Relaxed structures: Pnma Ni2Ge(001) on R-3m YOF(0001)

4 cells of Ni2Ge(001) on 6 of YOF(0001), with [010] along [1-210]; the film is strained by +0.0% and −2.7% in the plane and +1.4% along its normal. The learned potential PET-MAD placed the film on the substrate, for up to three pairs of terminations. DFT then relaxed up to 6 Å on each side of the interface, with the rest of the substrate held and the rest of the film rigid, and the same atoms of each slab alone.

The interface (36 F, 32 Ge, 64 Ni, 36 O and 36 Y atoms), relaxed in r2SCAN+rVV10:
204
Lattice="3.786 0 0 0 19.6728 0 0 0 46.08" pbc="T T F"
F 1.896 1.097 6.621
F 0.003 4.375 6.621
F 1.896 7.654 6.621
F 0.003 10.933 6.621
F 1.896 14.212 6.621
F 0.003 17.491 6.621
Y 0 2.186 7.683
Y 1.893 5.464 7.683
Y 0 8.743 7.683
Y 1.893 12.022 7.683
Y 0 15.301 7.683
Y 1.893 18.579 7.683
O 0.002 0 8.254
O 1.895 3.279 8.254
O 0.002 6.558 8.254
O 1.895 9.836 8.254
O 0.002 13.115 8.254
O 1.895 16.394 8.254
O 0.001 2.186 9.939
O 1.894 5.465 9.939
O 0.001 8.744 9.939
O 1.894 12.023 9.939
O 0.001 15.302 9.939
O 1.894 18.58 9.939
Y 3.785 0.001 10.502
Y 1.892 3.279 10.502
Y 3.785 6.558 10.502
Y 1.892 9.837 10.502
Y 3.785 13.116 10.502
Y 1.892 16.395 10.502
F 1.893 1.093 11.561
F 0 4.372 11.561
F 1.893 7.651 11.561
F 0 10.929 11.561
F 1.893 14.208 11.561
F 0 17.487 11.561
F 0 0 12.918
F 1.893 3.279 12.918
F 0 6.558 12.918
F 1.893 9.836 12.918
F 0 13.115 12.918
F 1.893 16.394 12.918
Y 1.893 1.093 13.964
Y 0 4.372 13.964
Y 1.893 7.651 13.964
Y 0 10.929 13.964
Y 1.893 14.208 13.964
Y 0 17.487 13.964
O 0 2.186 14.52
O 1.893 5.465 14.52
O 0 8.743 14.52
O 1.893 12.022 14.52
O 0 15.301 14.52
O 1.893 18.58 14.52
O 1.893 1.093 16.237
O 0 4.372 16.237
O 1.893 7.651 16.237
O 0 10.929 16.237
O 1.893 14.208 16.237
O 0 17.487 16.237
Y 0 2.186 16.792
Y 1.893 5.465 16.792
Y 0 8.743 16.792
Y 1.893 12.022 16.792
Y 0 15.301 16.792
Y 1.893 18.58 16.792
F 0 0 17.839
F 1.893 3.279 17.839
F 0 6.558 17.839
F 1.893 9.836 17.839
F 0 13.115 17.839
F 1.893 16.394 17.839
F 0.001 2.179 19.206
F 1.907 5.471 19.201
F 0.011 8.759 19.198
F 1.892 12.015 19.206
F 3.771 15.307 19.201
F 1.882 18.596 19.198
Y 0.021 6.569 20.227
Y 1.871 16.406 20.227
Y 3.775 0.014 20.264
Y 1.909 3.275 20.253
Y 1.903 9.85 20.264
Y 3.769 13.111 20.254
O 1.882 1.089 20.835
O 0.021 4.372 20.795
O 1.914 7.675 20.794
O 0.01 10.926 20.835
O 1.871 14.209 20.795
O 3.764 17.512 20.794
O 1.93 3.268 22.5
O 0.03 6.572 22.45
O 3.748 13.104 22.501
O 1.862 16.408 22.45
O 3.768 0.029 22.553
O 1.909 9.865 22.553
Y 0.028 4.403 23.047
Y 1.934 7.632 23.043
Y 1.864 14.24 23.047
Y 3.743 17.469 23.043
Y 1.887 1.109 23.105
Y 0.004 10.946 23.105
F 1.905 5.5 23.982
F 3.772 15.336 23.981
F 0.075 8.657 24.105
F 1.817 18.494 24.105
F 0.09 2.291 24.158
F 1.802 12.127 24.159
Ni 0.885 3.11 26
Ni 0.867 8.163 26.017
Ni 1.006 12.947 25.999
Ni 1.024 17.999 26.017
Ni 0.897 5.744 26.344
Ni 0.994 15.58 26.344
Ni 0.99 0.809 26.564
Ni 0.899 10.646 26.565
Ge 2.796 4.417 26.704
Ge 2.881 14.253 26.704
Ge 2.782 9.379 26.867
Ge 2.894 19.215 26.866
Ni 2.761 7.064 27.324
Ni 2.915 16.9 27.324
Ni 2.814 2.172 27.428
Ni 2.861 12.009 27.429
Ni 0.921 3.894 28.256
Ni 0.922 8.725 28.344
Ni 0.97 13.73 28.256
Ni 0.968 18.562 28.344
Ge 0.891 6.407 28.606
Ge 0.998 16.244 28.606
Ge 0.936 1.581 28.734
Ge 0.953 11.418 28.735
Ni 2.842 0.273 29.397
Ni 2.801 5.193 29.385
Ni 2.832 10.109 29.396
Ni 2.875 15.029 29.384
Ni 2.825 7.636 29.904
Ni 2.847 17.472 29.904
Ni 2.833 2.732 29.964
Ni 2.838 12.569 29.964
Ge 0.935 4.017 30.626
Ge 0.95 13.854 30.626
Ge 0.937 8.906 30.655
Ge 0.948 18.742 30.655
Ni 0.939 6.328 31.036
Ni 0.946 16.165 31.036
Ni 0.941 1.382 31.081
Ni 0.944 11.218 31.081
Ni 2.835 4.606 31.901
Ni 2.835 9.524 31.901
Ni 2.835 14.443 31.901
Ni 2.835 19.361 31.901
Ge 2.836 1.992 32.313
Ge 2.836 6.91 32.313
Ge 2.836 11.829 32.313
Ge 2.836 16.747 32.313
Ni 0.942 3.252 32.999
Ni 0.942 8.171 32.999
Ni 0.942 13.089 32.999
Ni 0.942 18.007 32.999
Ni 0.943 0.793 33.59
Ni 0.943 5.711 33.59
Ni 0.943 10.63 33.59
Ni 0.943 15.548 33.59
Ge 2.836 4.452 34.276
Ge 2.836 9.37 34.276
Ge 2.836 14.288 34.276
Ge 2.836 19.206 34.276
Ni 2.835 2.15 34.665
Ni 2.835 7.069 34.665
Ni 2.835 11.987 34.665
Ni 2.835 16.905 34.665
Ni 0.943 3.851 35.561
Ni 0.943 8.769 35.561
Ni 0.943 13.688 35.561
Ni 0.943 18.606 35.561
Ge 0.943 1.526 35.943
Ge 0.943 6.445 35.943
Ge 0.943 11.363 35.943
Ge 0.943 16.281 35.943
Ni 2.836 0.28 36.633
Ni 2.836 5.198 36.633
Ni 2.836 10.116 36.633
Ni 2.836 15.034 36.633
Ni 2.837 2.735 37.12
Ni 2.837 7.653 37.12
Ni 2.837 12.571 37.12
Ni 2.837 17.489 37.12
Ge 0.943 3.877 37.996
Ge 0.943 8.795 37.996
Ge 0.943 13.713 37.996
Ge 0.943 18.632 37.996
Ni 0.943 1.324 38.326
Ni 0.943 6.242 38.326
Ni 0.943 11.16 38.326
Ni 0.943 16.078 38.326
Ni 2.836 4.623 39.076
Ni 2.836 9.542 39.076
Ni 2.836 14.46 39.076
Ni 2.836 19.378 39.076
Ge 2.837 2.144 39.524
Ge 2.837 7.062 39.524
Ge 2.837 11.98 39.524
Ge 2.837 16.898 39.524

The strained slab of Pnma Ni2Ge(001) alone (32 Ge and 64 Ni atoms), relaxed in r2SCAN+rVV10:
96
Lattice="3.786 0 0 0 19.6728 0 0 0 26.88" pbc="T T F"
Ni 0.939 3.145 6.718
Ni 0.94 8.062 6.716
Ni 0.939 12.98 6.716
Ni 0.939 17.899 6.718
Ni 0.939 0.821 7.113
Ni 0.94 5.74 7.113
Ni 0.939 10.658 7.111
Ni 0.939 15.575 7.111
Ge 2.833 4.436 7.285
Ge 2.832 9.353 7.272
Ge 2.832 14.27 7.273
Ge 2.832 19.189 7.288
Ni 2.832 2.175 8.01
Ni 2.833 7.096 8.011
Ni 2.832 12.012 8.009
Ni 2.832 16.927 8.009
Ni 0.941 3.918 8.962
Ni 0.939 8.838 8.959
Ni 0.939 13.754 8.96
Ni 0.939 18.669 8.963
Ge 0.939 1.579 9.308
Ge 0.94 6.499 9.308
Ge 0.939 11.414 9.306
Ge 0.939 16.33 9.307
Ni 2.832 0.323 10.03
Ni 2.833 5.242 10.03
Ni 2.832 10.16 10.032
Ni 2.832 15.077 10.032
Ni 2.832 2.775 10.554
Ni 2.832 7.694 10.554
Ni 2.832 12.612 10.552
Ni 2.832 17.529 10.553
Ge 0.939 4.051 11.284
Ge 0.939 8.97 11.283
Ge 0.939 13.886 11.283
Ge 0.939 18.805 11.284
Ni 0.939 1.451 11.695
Ni 0.939 6.369 11.696
Ni 0.939 11.289 11.695
Ni 0.939 16.206 11.695
Ni 2.832 4.669 12.534
Ni 2.832 9.587 12.534
Ni 2.832 14.505 12.534
Ni 2.832 19.423 12.534
Ge 2.832 2.055 12.946
Ge 2.832 6.973 12.946
Ge 2.832 11.891 12.946
Ge 2.832 16.809 12.946
Ni 0.939 3.315 13.632
Ni 0.939 8.233 13.632
Ni 0.939 13.151 13.632
Ni 0.939 18.07 13.632
Ni 0.939 0.856 14.223
Ni 0.939 5.774 14.223
Ni 0.939 10.692 14.223
Ni 0.939 15.61 14.223
Ge 2.832 4.514 14.909
Ge 2.832 9.432 14.909
Ge 2.832 14.35 14.909
Ge 2.832 19.268 14.909
Ni 2.831 2.213 15.298
Ni 2.831 7.131 15.298
Ni 2.831 12.049 15.298
Ni 2.831 16.967 15.298
Ni 0.939 3.914 16.194
Ni 0.939 8.832 16.194
Ni 0.939 13.75 16.194
Ni 0.939 18.668 16.194
Ge 0.939 1.589 16.576
Ge 0.939 6.507 16.576
Ge 0.939 11.425 16.576
Ge 0.939 16.343 16.576
Ni 2.833 0.342 17.266
Ni 2.833 5.26 17.266
Ni 2.833 10.178 17.266
Ni 2.833 15.097 17.266
Ni 2.833 2.797 17.753
Ni 2.833 7.716 17.753
Ni 2.833 12.634 17.753
Ni 2.833 17.552 17.753
Ge 0.94 3.939 18.629
Ge 0.94 8.858 18.629
Ge 0.94 13.776 18.629
Ge 0.94 18.694 18.629
Ni 0.94 1.386 18.959
Ni 0.94 6.304 18.959
Ni 0.94 11.223 18.959
Ni 0.94 16.141 18.959
Ni 2.833 4.686 19.709
Ni 2.833 9.604 19.709
Ni 2.833 14.522 19.709
Ni 2.833 19.441 19.709
Ge 2.834 2.206 20.157
Ge 2.834 7.124 20.157
Ge 2.834 12.042 20.157
Ge 2.834 16.961 20.157

The interface (36 F, 32 Ge, 64 Ni, 36 O and 36 Y atoms), relaxed in r2SCAN+rVV10:
204
Lattice="3.786 0 0 0 19.6728 0 0 0 46.08" pbc="T T F"
F 1.896 1.097 6.566
F 0.003 4.375 6.566
F 1.896 7.654 6.566
F 0.003 10.933 6.566
F 1.896 14.212 6.566
F 0.003 17.491 6.566
Y 0 2.186 7.628
Y 1.893 5.464 7.628
Y 0 8.743 7.628
Y 1.893 12.022 7.628
Y 0 15.301 7.628
Y 1.893 18.579 7.628
O 0.002 0 8.199
O 1.895 3.279 8.199
O 0.002 6.558 8.199
O 1.895 9.836 8.199
O 0.002 13.115 8.199
O 1.895 16.394 8.199
O 0.001 2.186 9.884
O 1.894 5.465 9.884
O 0.001 8.744 9.884
O 1.894 12.023 9.884
O 0.001 15.302 9.884
O 1.894 18.58 9.884
Y 3.785 0.001 10.447
Y 1.892 3.279 10.447
Y 3.785 6.558 10.447
Y 1.892 9.837 10.447
Y 3.785 13.116 10.447
Y 1.892 16.395 10.447
F 1.893 1.093 11.506
F 0 4.372 11.506
F 1.893 7.651 11.506
F 0 10.929 11.506
F 1.893 14.208 11.506
F 0 17.487 11.506
F 0 0 12.862
F 1.893 3.279 12.862
F 0 6.558 12.862
F 1.893 9.836 12.862
F 0 13.115 12.862
F 1.893 16.394 12.862
Y 1.893 1.093 13.909
Y 0 4.372 13.909
Y 1.893 7.651 13.909
Y 0 10.929 13.909
Y 1.893 14.208 13.909
Y 0 17.487 13.909
O 0 2.186 14.464
O 1.893 5.465 14.464
O 0 8.743 14.464
O 1.893 12.022 14.464
O 0 15.301 14.464
O 1.893 18.58 14.464
O 1.893 1.093 16.181
O 0 4.372 16.181
O 1.893 7.651 16.181
O 0 10.929 16.181
O 1.893 14.208 16.181
O 0 17.487 16.181
Y 0 2.186 16.737
Y 1.893 5.465 16.737
Y 0 8.743 16.737
Y 1.893 12.022 16.737
Y 0 15.301 16.737
Y 1.893 18.58 16.737
F 0 0 17.783
F 1.893 3.279 17.783
F 0 6.558 17.783
F 1.893 9.836 17.783
F 0 13.115 17.783
F 1.893 16.394 17.783
F 0.02 2.195 19.148
F 1.911 5.473 19.144
F 1.873 12.032 19.148
F 3.767 15.309 19.144
F 3.784 8.728 19.153
F 1.894 18.565 19.153
Y 1.927 3.292 20.181
Y 0.012 6.559 20.217
Y 1.871 9.825 20.189
Y 3.751 13.129 20.181
Y 1.879 16.396 20.217
Y 0.021 19.661 20.189
O 1.919 1.091 20.732
O 3.759 10.927 20.732
O 0.037 4.396 20.755
O 1.904 7.63 20.784
O 1.855 14.233 20.756
O 3.773 17.466 20.784
O 1.949 3.291 22.402
O 1.848 9.805 22.419
O 3.729 13.127 22.402
O 0.044 19.641 22.419
O 0.014 6.579 22.526
O 1.877 16.416 22.527
Y 1.935 1.11 22.973
Y 0.055 4.347 23.015
Y 3.742 10.945 22.973
Y 1.836 14.183 23.015
Y 1.897 7.675 23.051
Y 3.78 17.511 23.051
F 0.075 2.173 23.897
F 1.817 12.009 23.897
F 1.956 5.319 24.134
F 3.712 8.88 24.102
F 3.721 15.155 24.133
F 1.966 18.718 24.105
Ni 2.662 4.704 26.207
Ni 2.971 9.547 26.198
Ni 3.007 14.538 26.208
Ni 2.697 19.382 26.196
Ge 2.728 2.119 26.427
Ge 2.939 11.956 26.427
Ge 2.882 7.037 26.509
Ge 2.786 16.872 26.509
Ni 0.824 3.338 27.251
Ni 1.017 8.251 27.295
Ni 1.057 13.174 27.253
Ni 0.864 18.086 27.294
Ni 0.843 0.904 27.525
Ni 1.037 10.741 27.526
Ni 0.89 5.821 27.657
Ni 0.99 15.657 27.656
Ge 2.788 4.526 28.472
Ge 2.893 9.488 28.473
Ge 2.878 14.364 28.473
Ge 2.774 19.323 28.472
Ni 2.77 2.164 28.859
Ni 2.827 7.134 28.902
Ni 2.895 12.001 28.86
Ni 2.839 16.97 28.902
Ni 0.904 3.889 29.716
Ni 0.983 8.819 29.725
Ni 0.976 13.725 29.716
Ni 0.897 18.655 29.724
Ge 0.891 1.573 30.097
Ge 0.929 6.492 30.111
Ge 0.989 11.409 30.097
Ge 0.951 16.329 30.111
Ni 2.788 0.339 30.818
Ni 2.819 5.256 30.819
Ni 2.878 10.176 30.819
Ni 2.847 15.093 30.82
Ni 2.827 2.794 31.389
Ni 2.831 7.713 31.406
Ni 2.836 12.631 31.389
Ni 2.833 17.55 31.406
Ge 0.939 4.044 32.09
Ge 0.939 8.962 32.09
Ge 0.939 13.881 32.09
Ge 0.939 18.799 32.09
Ni 0.939 1.43 32.503
Ni 0.939 6.348 32.503
Ni 0.939 11.266 32.503
Ni 0.939 16.184 32.503
Ni 2.831 4.663 33.348
Ni 2.831 9.581 33.348
Ni 2.831 14.5 33.348
Ni 2.831 19.418 33.348
Ge 2.832 2.049 33.76
Ge 2.832 6.967 33.76
Ge 2.832 11.886 33.76
Ge 2.832 16.804 33.76
Ni 0.938 3.309 34.446
Ni 0.938 8.228 34.446
Ni 0.938 13.146 34.446
Ni 0.938 18.064 34.446
Ni 0.94 0.835 34.98
Ni 0.94 5.753 34.98
Ni 0.94 10.671 34.98
Ni 0.94 15.59 34.98
Ge 2.833 4.532 35.755
Ge 2.833 9.45 35.755
Ge 2.833 14.368 35.755
Ge 2.833 19.286 35.755
Ni 2.833 2.215 36.098
Ni 2.833 7.133 36.098
Ni 2.833 12.051 36.098
Ni 2.833 16.969 36.098
Ni 0.94 3.924 37.004
Ni 0.94 8.842 37.004
Ni 0.94 13.761 37.004
Ni 0.94 18.679 37.004
Ge 0.94 1.549 37.311
Ge 0.94 6.467 37.311
Ge 0.94 11.385 37.311
Ge 0.94 16.303 37.311
Ni 2.833 0.316 38.264
Ni 2.833 5.234 38.264
Ni 2.833 10.152 38.264
Ni 2.833 15.07 38.264
Ni 2.834 2.801 38.54
Ni 2.834 7.72 38.54
Ni 2.834 12.638 38.54
Ni 2.834 17.556 38.54
Ge 0.942 3.989 39.451
Ge 0.942 8.908 39.451
Ge 0.942 13.826 39.451
Ge 0.942 18.744 39.451
Ni 0.942 1.478 39.553
Ni 0.942 6.396 39.553
Ni 0.942 11.314 39.553
Ni 0.942 16.233 39.553

The strained slab of Pnma Ni2Ge(001) alone (32 Ge and 64 Ni atoms), relaxed in r2SCAN+rVV10:
96
Lattice="3.786 0 0 0 19.6728 0 0 0 26.88" pbc="T T F"
Ni 2.828 4.69 6.8
Ni 2.828 9.608 6.801
Ni 2.828 14.526 6.8
Ni 2.828 19.445 6.8
Ge 2.828 2.161 6.894
Ge 2.828 7.079 6.894
Ge 2.828 11.997 6.895
Ge 2.828 16.915 6.894
Ni 0.935 3.368 7.795
Ni 0.935 8.286 7.795
Ni 0.935 13.204 7.795
Ni 0.935 18.122 7.795
Ni 0.935 0.94 8.072
Ni 0.935 5.858 8.071
Ni 0.935 10.777 8.073
Ni 0.935 15.695 8.071
Ge 2.828 4.588 9.04
Ge 2.828 9.505 9.04
Ge 2.828 14.424 9.04
Ge 2.828 19.342 9.04
Ni 2.828 2.209 9.358
Ni 2.828 7.126 9.357
Ni 2.828 12.046 9.358
Ni 2.828 16.963 9.357
Ni 0.935 3.906 10.247
Ni 0.935 8.825 10.247
Ni 0.935 13.743 10.247
Ni 0.935 18.661 10.247
Ge 0.935 1.598 10.613
Ge 0.935 6.517 10.613
Ge 0.935 11.435 10.613
Ge 0.935 16.353 10.613
Ni 2.828 0.372 11.343
Ni 2.828 5.29 11.343
Ni 2.828 10.208 11.343
Ni 2.828 15.126 11.343
Ni 2.828 2.822 11.909
Ni 2.828 7.74 11.909
Ni 2.828 12.659 11.909
Ni 2.828 17.577 11.909
Ge 0.935 4.075 12.609
Ge 0.935 8.993 12.609
Ge 0.935 13.911 12.609
Ge 0.935 18.829 12.609
Ni 0.936 1.46 13.023
Ni 0.936 6.378 13.023
Ni 0.936 11.296 13.023
Ni 0.936 16.215 13.023
Ni 2.828 4.694 13.867
Ni 2.828 9.612 13.867
Ni 2.828 14.53 13.867
Ni 2.828 19.448 13.867
Ge 2.828 2.08 14.28
Ge 2.828 6.998 14.28
Ge 2.828 11.916 14.28
Ge 2.828 16.834 14.28
Ni 0.935 3.34 14.965
Ni 0.935 8.258 14.965
Ni 0.935 13.176 14.965
Ni 0.935 18.095 14.965
Ni 0.937 0.865 15.5
Ni 0.937 5.784 15.5
Ni 0.937 10.702 15.5
Ni 0.937 15.62 15.5
Ge 2.83 4.562 16.275
Ge 2.83 9.48 16.275
Ge 2.83 14.399 16.275
Ge 2.83 19.317 16.275
Ni 2.829 2.245 16.618
Ni 2.829 7.163 16.618
Ni 2.829 12.082 16.618
Ni 2.829 17 16.618
Ni 0.936 3.955 17.523
Ni 0.936 8.873 17.523
Ni 0.936 13.791 17.523
Ni 0.936 18.709 17.523
Ge 0.936 1.579 17.831
Ge 0.936 6.497 17.831
Ge 0.936 11.416 17.831
Ge 0.936 16.334 17.831
Ni 2.83 0.346 18.784
Ni 2.83 5.264 18.784
Ni 2.83 10.182 18.784
Ni 2.83 15.101 18.784
Ni 2.83 2.832 19.06
Ni 2.83 7.75 19.06
Ni 2.83 12.668 19.06
Ni 2.83 17.587 19.06
Ge 0.938 4.02 19.97
Ge 0.939 8.938 19.97
Ge 0.939 13.856 19.97
Ge 0.939 18.774 19.97
Ni 0.939 1.508 20.073
Ni 0.939 6.427 20.073
Ni 0.939 11.345 20.073
Ni 0.939 16.263 20.073

The interface (36 F, 32 Ge, 64 Ni, 36 O and 36 Y atoms), relaxed in r2SCAN+rVV10:
204
Lattice="3.786 0 0 0 19.6728 0 0 0 48" pbc="T T F"
F 1.896 1.097 7.446
F 0.003 4.375 7.446
F 1.896 7.654 7.446
F 0.003 10.933 7.446
F 1.896 14.212 7.446
F 0.003 17.491 7.446
Y 0 2.186 8.509
Y 1.893 5.464 8.509
Y 0 8.743 8.509
Y 1.893 12.022 8.509
Y 0 15.301 8.509
Y 1.893 18.579 8.509
O 0.002 0 9.08
O 1.895 3.279 9.08
O 0.002 6.558 9.08
O 1.895 9.836 9.08
O 0.002 13.115 9.08
O 1.895 16.394 9.08
O 0.001 2.186 10.765
O 1.894 5.465 10.765
O 0.001 8.744 10.765
O 1.894 12.023 10.765
O 0.001 15.302 10.765
O 1.894 18.58 10.765
Y 3.785 0.001 11.327
Y 1.892 3.279 11.327
Y 3.785 6.558 11.327
Y 1.892 9.837 11.327
Y 3.785 13.116 11.327
Y 1.892 16.395 11.327
F 1.893 1.093 12.387
F 0 4.372 12.387
F 1.893 7.651 12.387
F 0 10.929 12.387
F 1.893 14.208 12.387
F 0 17.487 12.387
F 0 0 13.743
F 1.893 3.279 13.743
F 0 6.558 13.743
F 1.893 9.836 13.743
F 0 13.115 13.743
F 1.893 16.394 13.743
Y 1.893 1.093 14.789
Y 0 4.372 14.789
Y 1.893 7.651 14.789
Y 0 10.929 14.789
Y 1.893 14.208 14.789
Y 0 17.487 14.789
O 0 2.186 15.345
O 1.893 5.465 15.345
O 0 8.743 15.345
O 1.893 12.022 15.345
O 0 15.301 15.345
O 1.893 18.58 15.345
O 1.893 1.093 17.062
O 0 4.372 17.062
O 1.893 7.651 17.062
O 0 10.929 17.062
O 1.893 14.208 17.062
O 0 17.487 17.062
Y 0 2.186 17.618
Y 1.893 5.465 17.618
Y 0 8.743 17.618
Y 1.893 12.022 17.618
Y 0 15.301 17.618
Y 1.893 18.58 17.618
F 0 0 18.664
F 1.893 3.279 18.664
F 0 6.558 18.664
F 1.893 9.836 18.664
F 0 13.115 18.664
F 1.893 16.394 18.664
F 3.785 2.184 20.009
F 1.892 5.479 20.02
F 3.785 8.756 20.044
F 1.892 11.99 20.042
F 3.786 15.305 20.02
F 1.893 18.582 20.008
Y 3.785 13.104 21.048
Y 3.785 0.017 21.055
Y 1.892 3.278 21.055
Y 3.784 6.558 21.069
Y 1.892 9.808 21.137
Y 1.893 16.414 21.054
O 1.892 1.09 21.613
O 3.785 4.366 21.606
O 1.892 14.206 21.592
O 0 17.511 21.615
O 1.891 7.656 21.658
O 3.785 10.906 21.698
O 3.785 0.039 23.308
O 1.891 3.259 23.287
O 3.783 6.539 23.287
O 3.785 13.133 23.279
O 1.893 16.409 23.282
O 1.891 9.783 23.486
Y 1.893 14.232 23.818
Y 1.892 1.102 23.876
Y 3.784 4.351 23.862
Y 1.89 7.562 23.941
Y 3.785 11.013 23.942
Y 0 17.532 23.861
F 1.889 5.419 24.846
F 0.001 15.322 24.822
F 3.785 2.245 24.931
F 1.891 12.126 24.861
F 1.891 18.572 24.861
F 3.782 8.186 25.341
Ge 3.765 0.414 27.229
Ge 3.767 5.372 27.23
Ge 3.764 10.559 27.198
Ge 3.761 15.279 27.3
Ni 3.767 7.785 27.501
Ni 3.765 2.844 27.622
Ni 3.763 12.88 27.701
Ni 3.763 17.616 27.728
Ni 1.872 1.262 28.42
Ni 1.874 6.191 28.435
Ni 1.871 11.183 28.455
Ni 1.868 16.044 28.474
Ge 1.873 8.545 28.647
Ge 1.872 3.615 28.714
Ge 1.869 13.488 28.818
Ge 1.87 18.387 28.791
Ni 3.765 9.713 29.476
Ni 3.765 4.787 29.584
Ni 3.763 19.556 29.601
Ni 3.762 14.666 29.667
Ni 3.765 7.26 30.01
Ni 3.764 2.335 30.091
Ni 3.764 12.159 30.13
Ni 3.762 17.106 30.183
Ge 1.87 1.105 30.801
Ge 1.871 6.022 30.792
Ge 1.871 10.896 30.799
Ge 1.87 15.846 30.844
Ni 1.871 8.574 31.125
Ni 1.871 3.686 31.16
Ni 1.87 13.508 31.201
Ni 1.87 18.462 31.204
Ni 3.763 0.511 32.08
Ni 3.764 5.419 32.067
Ni 3.763 10.306 32.057
Ni 3.763 15.239 32.116
Ge 3.764 8.008 32.433
Ge 3.763 3.113 32.453
Ge 3.763 12.93 32.467
Ge 3.763 17.883 32.485
Ni 1.87 1.85 33.163
Ni 1.87 6.768 33.163
Ni 1.87 11.686 33.163
Ni 1.87 16.605 33.163
Ni 1.87 4.309 33.752
Ni 1.87 9.228 33.752
Ni 1.87 14.146 33.752
Ni 1.87 19.064 33.752
Ge 3.763 0.651 34.439
Ge 3.763 5.569 34.439
Ge 3.763 10.487 34.439
Ge 3.763 15.405 34.439
Ni 3.763 2.954 34.852
Ni 3.763 7.872 34.852
Ni 3.763 12.791 34.852
Ni 3.763 17.709 34.852
Ni 1.869 1.27 35.697
Ni 1.869 6.188 35.697
Ni 1.869 11.106 35.697
Ni 1.869 16.024 35.697
Ge 1.87 3.591 36.095
Ge 1.87 8.509 36.095
Ge 1.87 13.428 36.095
Ge 1.87 18.346 36.095
Ni 3.762 4.856 36.832
Ni 3.762 9.775 36.832
Ni 3.762 14.693 36.832
Ni 3.762 19.611 36.832
Ni 3.765 2.403 37.361
Ni 3.765 7.321 37.361
Ni 3.765 12.239 37.361
Ni 3.765 17.158 37.361
Ge 1.871 1.147 38.071
Ge 1.871 6.065 38.071
Ge 1.871 10.983 38.071
Ge 1.871 15.902 38.071
Ni 1.872 3.75 38.416
Ni 1.872 8.668 38.416
Ni 1.872 13.586 38.416
Ni 1.872 18.504 38.416
Ni 3.764 0.561 39.368
Ni 3.764 5.479 39.368
Ni 3.764 10.398 39.368
Ni 3.764 15.316 39.368
Ge 3.764 3.213 40.089
Ge 3.764 8.131 40.089
Ge 3.764 13.049 40.089
Ge 3.764 17.968 40.089
Ni 1.871 1.934 40.251
Ni 1.871 6.852 40.251
Ni 1.871 11.77 40.251
Ni 1.871 16.688 40.251
Ni 1.87 4.508 40.661
Ni 1.87 9.427 40.661
Ni 1.87 14.345 40.661
Ni 1.87 19.263 40.661

The strained slab of Pnma Ni2Ge(001) alone (32 Ge and 64 Ni atoms), relaxed in r2SCAN+rVV10:
96
Lattice="3.786 0 0 0 19.6728 0 0 0 26.88" pbc="T T F"
Ge 3.756 0.504 6.68
Ge 3.756 5.422 6.68
Ge 3.756 10.341 6.68
Ge 3.756 15.259 6.68
Ni 3.756 2.88 7.18
Ni 3.756 7.798 7.18
Ni 3.756 12.717 7.18
Ni 3.756 17.635 7.18
Ni 1.863 1.291 7.934
Ni 1.863 6.209 7.934
Ni 1.862 11.127 7.934
Ni 1.863 16.045 7.934
Ge 1.863 3.643 8.238
Ge 1.863 8.561 8.238
Ge 1.863 13.479 8.239
Ge 1.863 18.397 8.239
Ni 3.756 4.812 9.067
Ni 3.756 9.731 9.067
Ni 3.756 14.649 9.067
Ni 3.756 19.567 9.067
Ni 3.756 2.34 9.623
Ni 3.756 7.258 9.623
Ni 3.756 12.176 9.623
Ni 3.756 17.094 9.624
Ge 1.863 1.089 10.301
Ge 1.863 6.008 10.301
Ge 1.863 10.926 10.301
Ge 1.863 15.844 10.301
Ni 1.863 3.685 10.67
Ni 1.863 8.603 10.671
Ni 1.863 13.521 10.671
Ni 1.863 18.439 10.671
Ni 3.756 0.489 11.575
Ni 3.756 5.407 11.575
Ni 3.756 10.325 11.575
Ni 3.756 15.243 11.575
Ge 3.756 3.106 11.961
Ge 3.756 8.024 11.961
Ge 3.756 12.942 11.961
Ge 3.756 17.86 11.961
Ni 1.863 1.845 12.661
Ni 1.863 6.763 12.661
Ni 1.863 11.681 12.661
Ni 1.863 16.599 12.661
Ni 1.862 4.304 13.25
Ni 1.862 9.223 13.25
Ni 1.862 14.141 13.25
Ni 1.862 19.059 13.25
Ge 3.755 0.646 13.936
Ge 3.755 5.564 13.936
Ge 3.755 10.482 13.936
Ge 3.755 15.4 13.936
Ni 3.756 2.949 14.35
Ni 3.756 7.867 14.35
Ni 3.756 12.786 14.35
Ni 3.756 17.704 14.35
Ni 1.862 1.265 15.194
Ni 1.862 6.183 15.194
Ni 1.862 11.101 15.194
Ni 1.862 16.019 15.194
Ge 1.863 3.586 15.593
Ge 1.863 8.504 15.593
Ge 1.863 13.423 15.593
Ge 1.863 18.341 15.593
Ni 3.754 4.851 16.329
Ni 3.754 9.77 16.329
Ni 3.754 14.688 16.329
Ni 3.754 19.606 16.329
Ni 3.757 2.398 16.858
Ni 3.757 7.316 16.858
Ni 3.757 12.234 16.858
Ni 3.757 17.153 16.858
Ge 1.863 1.142 17.568
Ge 1.863 6.06 17.568
Ge 1.863 10.978 17.568
Ge 1.863 15.896 17.568
Ni 1.865 3.745 17.914
Ni 1.865 8.663 17.914
Ni 1.865 13.581 17.914
Ni 1.865 18.499 17.914
Ni 3.756 0.556 18.865
Ni 3.756 5.474 18.865
Ni 3.756 10.392 18.865
Ni 3.756 15.311 18.865
Ge 3.757 3.208 19.587
Ge 3.757 8.126 19.587
Ge 3.757 13.044 19.587
Ge 3.757 17.962 19.587
Ni 1.863 1.929 19.748
Ni 1.863 6.847 19.748
Ni 1.863 11.765 19.748
Ni 1.863 16.683 19.748
Ni 1.863 4.503 20.158
Ni 1.863 9.421 20.158
Ni 1.863 14.34 20.158
Ni 1.863 19.258 20.158
